Relaxed structures: CoAu3Al6

One point defect at a time was put into CoAu3Al6: Co-on-Au antisite (next to 7 Al); Au vacancy (next to 8 Al and 3 Au). The perfect cell has 40 atoms. Its lattice was held, and the atoms relaxed.

CoAu3Al6 (P3m1), relaxed in r2SCAN+rVV10:
{"group": "P3m1", "cell": {"a": 4.228, "c": 10.43}, "sites": [["Al", "1a", 0, 0, 0.2255], ["Al", "1a", 0, 0, 0.7637], ["Al", "1b", "1/3", "2/3", 0.0893], ["Al", "1b", "1/3", "2/3", 0.6032], ["Al", "1c", "2/3", "1/3", 0.4214], ["Al", "1c", "2/3", "1/3", 0.9678], ["Au", "1a", 0, 0, 0.5209], ["Au", "1b", "1/3", "2/3", 0.3304], ["Au", "1b", "1/3", "2/3", 0.8441], ["Co", "1a", 0, 0, 0.9995]]}

A neutral Co-on-Au antisite (next to 7 Al) in CoAu3Al6 (P3m1), 40-atom cell, relaxed in r2SCAN:
{"group": "P3m1", "cell": {"a": 8.476, "c": 10.461}, "sites": [["Al", "1a", 0, 0, 0.091], ["Al", "1a", 0, 0, 0.6037], ["Al", "1b", "1/3", "2/3", 0.2298], ["Al", "1b", "1/3", "2/3", 0.7466], ["Al", "1c", "2/3", "1/3", 0.4265], ["Al", "1c", "2/3", "1/3", 0.9658], ["Al", "3d", 0.0273, 0.5136, 0.5978], ["Al", "3d", 0.1669, 0.3338, 0.9667], ["Al", "3d", 0.1729, 0.3459, 0.4366], ["Al", "3d", 0.3327, 0.1664, 0.2265], ["Al", "3d", 0.3371, 0.1685, 0.7626], ["Al", "3d", 0.5001, 0.0001, 0.0891], ["Au", "1a", 0, 0, 0.3353], ["Au", "1a", 0, 0, 0.8441], ["Au", "3d", 0.0024, 0.5012, 0.3318], ["Au", "3d", 0.0035, 0.5017, 0.8418], ["Au", "3d", 0.3349, 0.1674, 0.5208], ["Co", "1b", "1/3", "2/3", 0.5001], ["Co", "1b", "1/3", "2/3", 0.9999], ["Co", "3d", 0.3332, 0.1666, 0.9996]]}

A neutral Co-on-Au antisite (next to 7 Al) in CoAu3Al6 (P3m1), 40-atom cell, relaxed in PBEsol:
{"group": "P3m1", "cell": {"a": 8.464, "c": 10.438}, "sites": [["Al", "1a", 0, 0, 0.0917], ["Al", "1a", 0, 0, 0.6043], ["Al", "1b", "1/3", "2/3", 0.2299], ["Al", "1b", "1/3", "2/3", 0.7469], ["Al", "1c", "2/3", "1/3", 0.4256], ["Al", "1c", "2/3", "1/3", 0.9656], ["Al", "3d", 0.0272, 0.5136, 0.5983], ["Al", "3d", 0.1669, 0.3337, 0.9663], ["Al", "3d", 0.1728, 0.3455, 0.4358], ["Al", "3d", 0.3324, 0.1662, 0.2268], ["Al", "3d", 0.3372, 0.1686, 0.762], ["Al", "3d", 0.5001, 0.0002, 0.0897], ["Au", "1a", 0, 0, 0.3368], ["Au", "1a", 0, 0, 0.845], ["Au", "3d", 0.0024, 0.5012, 0.3328], ["Au", "3d", 0.0034, 0.5017, 0.8426], ["Au", "3d", 0.335, 0.1675, 0.5192], ["Co", "1b", "1/3", "2/3", 0.4995], ["Co", "1b", "1/3", "2/3", 0.9993], ["Co", "3d", 0.3332, 0.1666, 0.9992]]}

A neutral Co-on-Au antisite (next to 7 Al) in CoAu3Al6 (P3m1), 40-atom cell, relaxed in r2SCAN+rVV10:
{"group": "P3m1", "cell": {"a": 8.456, "c": 10.43}, "sites": [["Al", "1a", 0, 0, 0.0913], ["Al", "1a", 0, 0, 0.604], ["Al", "1b", "1/3", "2/3", 0.23], ["Al", "1b", "1/3", "2/3", 0.7467], ["Al", "1c", "2/3", "1/3", 0.4262], ["Al", "1c", "2/3", "1/3", 0.9654], ["Al", "3d", 0.027, 0.5135, 0.5981], ["Al", "3d", 0.1669, 0.3338, 0.9664], ["Al", "3d", 0.1729, 0.3458, 0.4365], ["Al", "3d", 0.3327, 0.1663, 0.2267], ["Al", "3d", 0.3372, 0.1686, 0.7622], ["Al", "3d", 0.5001, 0.0002, 0.0895], ["Au", "1a", 0, 0, 0.336], ["Au", "1a", 0, 0, 0.8443], ["Au", "3d", 0.0024, 0.5012, 0.3324], ["Au", "3d", 0.0033, 0.5016, 0.8421], ["Au", "3d", 0.3349, 0.1674, 0.5199], ["Co", "1b", "1/3", "2/3", 0.4997], ["Co", "1b", "1/3", "2/3", 0.9997], ["Co", "3d", 0.3332, 0.1666, 0.9994]]}

A neutral Au vacancy (next to 8 Al and 3 Au) in CoAu3Al6 (P3m1), 40-atom cell, relaxed in r2SCAN:
{"group": "P3m1", "cell": {"a": 8.476, "c": 10.461}, "sites": [["Al", "1a", 0, 0, 0.1042], ["Al", "1a", 0, 0, 0.6006], ["Al", "1b", "1/3", "2/3", 0.2258], ["Al", "1b", "1/3", "2/3", 0.7593], ["Al", "1c", "2/3", "1/3", 0.4294], ["Al", "1c", "2/3", "1/3", 0.967], ["Al", "3d", 0.0022, 0.5011, 0.6021], ["Al", "3d", 0.1519, 0.3037, 0.4055], ["Al", "3d", 0.1662, 0.3324, 0.9703], ["Al", "3d", 0.3281, 0.1641, 0.23], ["Al", "3d", 0.3334, 0.1667, 0.7645], ["Al", "3d", 0.5017, 0.0033, 0.0907], ["Au", "1a", 0, 0, 0.8481], ["Au", "1b", "1/3", "2/3", 0.5113], ["Au", "3d", 0.0022, 0.5011, 0.844], ["Au", "3d", 0.0036, 0.5018, 0.3332], ["Au", "3d", 0.3286, 0.1643, 0.5193], ["Co", "1b", "1/3", "2/3", 0.0002], ["Co", "3d", 0.3334, 0.1667, 0.0024]]}

A neutral Au vacancy (next to 8 Al and 3 Au) in CoAu3Al6 (P3m1), 40-atom cell, relaxed in PBEsol:
{"group": "P3m1", "cell": {"a": 8.464, "c": 10.438}, "sites": [["Al", "1a", 0, 0, 0.1074], ["Al", "1a", 0, 0, 0.6018], ["Al", "1b", "1/3", "2/3", 0.2269], ["Al", "1b", "1/3", "2/3", 0.7586], ["Al", "1c", "2/3", "1/3", 0.4288], ["Al", "1c", "2/3", "1/3", 0.9674], ["Al", "3d", 0.0037, 0.5018, 0.6025], ["Al", "3d", 0.1489, 0.2979, 0.4005], ["Al", "3d", 0.1661, 0.3322, 0.9703], ["Al", "3d", 0.3311, 0.1655, 0.2296], ["Al", "3d", 0.3334, 0.1667, 0.7643], ["Al", "3d", 0.5012, 0.0025, 0.0917], ["Au", "1a", 0, 0, 0.8503], ["Au", "1b", "1/3", "2/3", 0.5086], ["Au", "3d", 0.0025, 0.5012, 0.845], ["Au", "3d", 0.0041, 0.502, 0.3357], ["Au", "3d", 0.3289, 0.1645, 0.5187], ["Co", "1b", "1/3", "2/3", 0.0005], ["Co", "3d", 0.3336, 0.1668, 0.0022]]}

A neutral Au vacancy (next to 8 Al and 3 Au) in CoAu3Al6 (P3m1), 40-atom cell, relaxed in r2SCAN+rVV10:
{"group": "P3m1", "cell": {"a": 8.456, "c": 10.43}, "sites": [["Al", "1a", 0, 0, 0.1053], ["Al", "1a", 0, 0, 0.6009], ["Al", "1b", "1/3", "2/3", 0.2261], ["Al", "1b", "1/3", "2/3", 0.7589], ["Al", "1c", "2/3", "1/3", 0.4294], ["Al", "1c", "2/3", "1/3", 0.9668], ["Al", "3d", 0.0026, 0.5013, 0.6023], ["Al", "3d", 0.1511, 0.3022, 0.4042], ["Al", "3d", 0.1662, 0.3324, 0.9701], ["Al", "3d", 0.3288, 0.1644, 0.2301], ["Al", "3d", 0.3333, 0.1667, 0.7642], ["Al", "3d", 0.5016, 0.0032, 0.0912], ["Au", "1a", 0, 0, 0.8487], ["Au", "1b", "1/3", "2/3", 0.5103], ["Au", "3d", 0.0022, 0.5011, 0.8444], ["Au", "3d", 0.0037, 0.5018, 0.3342], ["Au", "3d", 0.3287, 0.1644, 0.5188], ["Co", "1b", "1/3", "2/3", 0.0003], ["Co", "3d", 0.3335, 0.1667, 0.0023]]}
